Relaxed structures: P4/nmm BiOBr(001) on R-3m NaInS2(10-14)

2 cells of BiOBr(001) on 1 of NaInS2(10-14), with [100] along [1-210]; the film is strained by +0.6% and −3.0% in the plane and +2.1% along its normal. The learned potential PET-MAD placed the film on the substrate, for up to three pairs of terminations. DFT then relaxed up to 6 Å on each side of the interface, with the rest of the substrate held and the rest of the film rigid, and the same atoms of each slab alone.

The interface (12 Bi, 12 Br, 7 In, 7 Na, 12 O and 14 S atoms), relaxed in r2SCAN+rVV10:
64
Lattice="3.8076 0 0 0 7.9018 0 0 0 56" pbc="T T F"
S 1.908 6.941 7.035
Na 0.003 4.764 7.195
S 1.902 2.556 7.334
In 0.003 0.693 7.471
Na 1.904 6.601 9.944
S 0 0.837 10.006
In 1.904 2.686 9.983
S 0 4.488 10.075
S 1.904 2.686 12.642
Na 0 0.563 12.741
In 0 4.514 12.741
S 1.904 6.342 12.84
S 0 4.521 15.382
Na 1.904 2.398 15.481
In 1.904 6.348 15.481
S 0 0.275 15.58
S 1.904 6.355 18.122
In 0 0.281 18.221
Na 0 4.232 18.221
S 1.904 2.109 18.32
S 0.001 0.301 20.884
In 1.905 2.113 20.983
S 0.001 3.956 20.964
Na 1.905 6.086 21.026
In 0.002 4.075 23.519
S 1.905 2.222 23.634
Na 0.002 0.019 23.731
S 1.906 5.744 23.921
Br 0.005 3.829 26.715
Br 0.005 7.839 26.695
Bi 1.909 1.882 28.274
Bi 1.91 5.833 28.256
O 1.909 3.867 29.5
O 0.006 5.835 29.53
O 1.909 7.802 29.499
O 0.005 1.883 29.556
Bi 0.005 3.862 30.784
Bi 0.005 7.806 30.783
Br 1.909 1.883 32.356
Br 1.909 5.835 32.356
Br 0.006 3.86 34.981
Br 0.006 7.811 34.981
Bi 1.911 1.885 36.559
Bi 1.911 5.836 36.559
O 0.007 1.883 37.846
O 1.909 3.86 37.807
O 0.007 5.834 37.846
O 1.909 7.811 37.807
Bi 0.006 3.859 39.094
Bi 0.006 7.81 39.094
Br 1.909 1.883 40.673
Br 1.909 5.835 40.673
Br 0.006 3.86 43.299
Br 0.006 7.811 43.299
Bi 1.909 1.888 44.862
Bi 1.909 5.839 44.862
O 0.004 1.887 46.148
O 1.908 3.861 46.105
O 0.004 5.838 46.148
O 1.908 7.812 46.105
Bi 0.002 3.86 47.386
Bi 0.002 7.811 47.386
Br 1.906 1.888 48.998
Br 1.906 5.839 48.998

The strained slab of P4/nmm BiOBr(001) alone (12 Bi, 12 Br and 12 O atoms), relaxed in r2SCAN+rVV10:
36
Lattice="3.8076 0 0 0 7.9018 0 0 0 35.84" pbc="T T F"
Br 0.005 3.864 6.75
Br 0.005 7.815 6.75
Bi 1.91 1.888 8.353
Bi 1.91 5.839 8.353
O 0.006 1.888 9.634
O 1.912 3.864 9.59
O 0.006 5.839 9.634
O 1.912 7.815 9.59
Bi 0.008 3.864 10.871
Bi 0.008 7.815 10.871
Br 1.912 1.887 12.447
Br 1.912 5.838 12.447
Br 0.009 3.863 15.072
Br 0.009 7.814 15.072
Bi 1.914 1.889 16.65
Bi 1.914 5.839 16.65
O 0.01 1.887 17.937
O 1.912 3.864 17.898
O 0.01 5.838 17.937
O 1.912 7.815 17.898
Bi 0.009 3.863 19.185
Bi 0.009 7.814 19.185
Br 1.912 1.887 20.764
Br 1.912 5.838 20.764
Br 0.009 3.863 23.39
Br 0.009 7.814 23.39
Bi 1.912 1.892 24.953
Bi 1.912 5.843 24.953
O 0.007 1.891 26.239
O 1.911 3.865 26.196
O 0.007 5.842 26.239
O 1.911 7.816 26.196
Bi 0.005 3.863 27.477
Bi 0.005 7.814 27.477
Br 1.909 1.891 29.089
Br 1.909 5.842 29.089
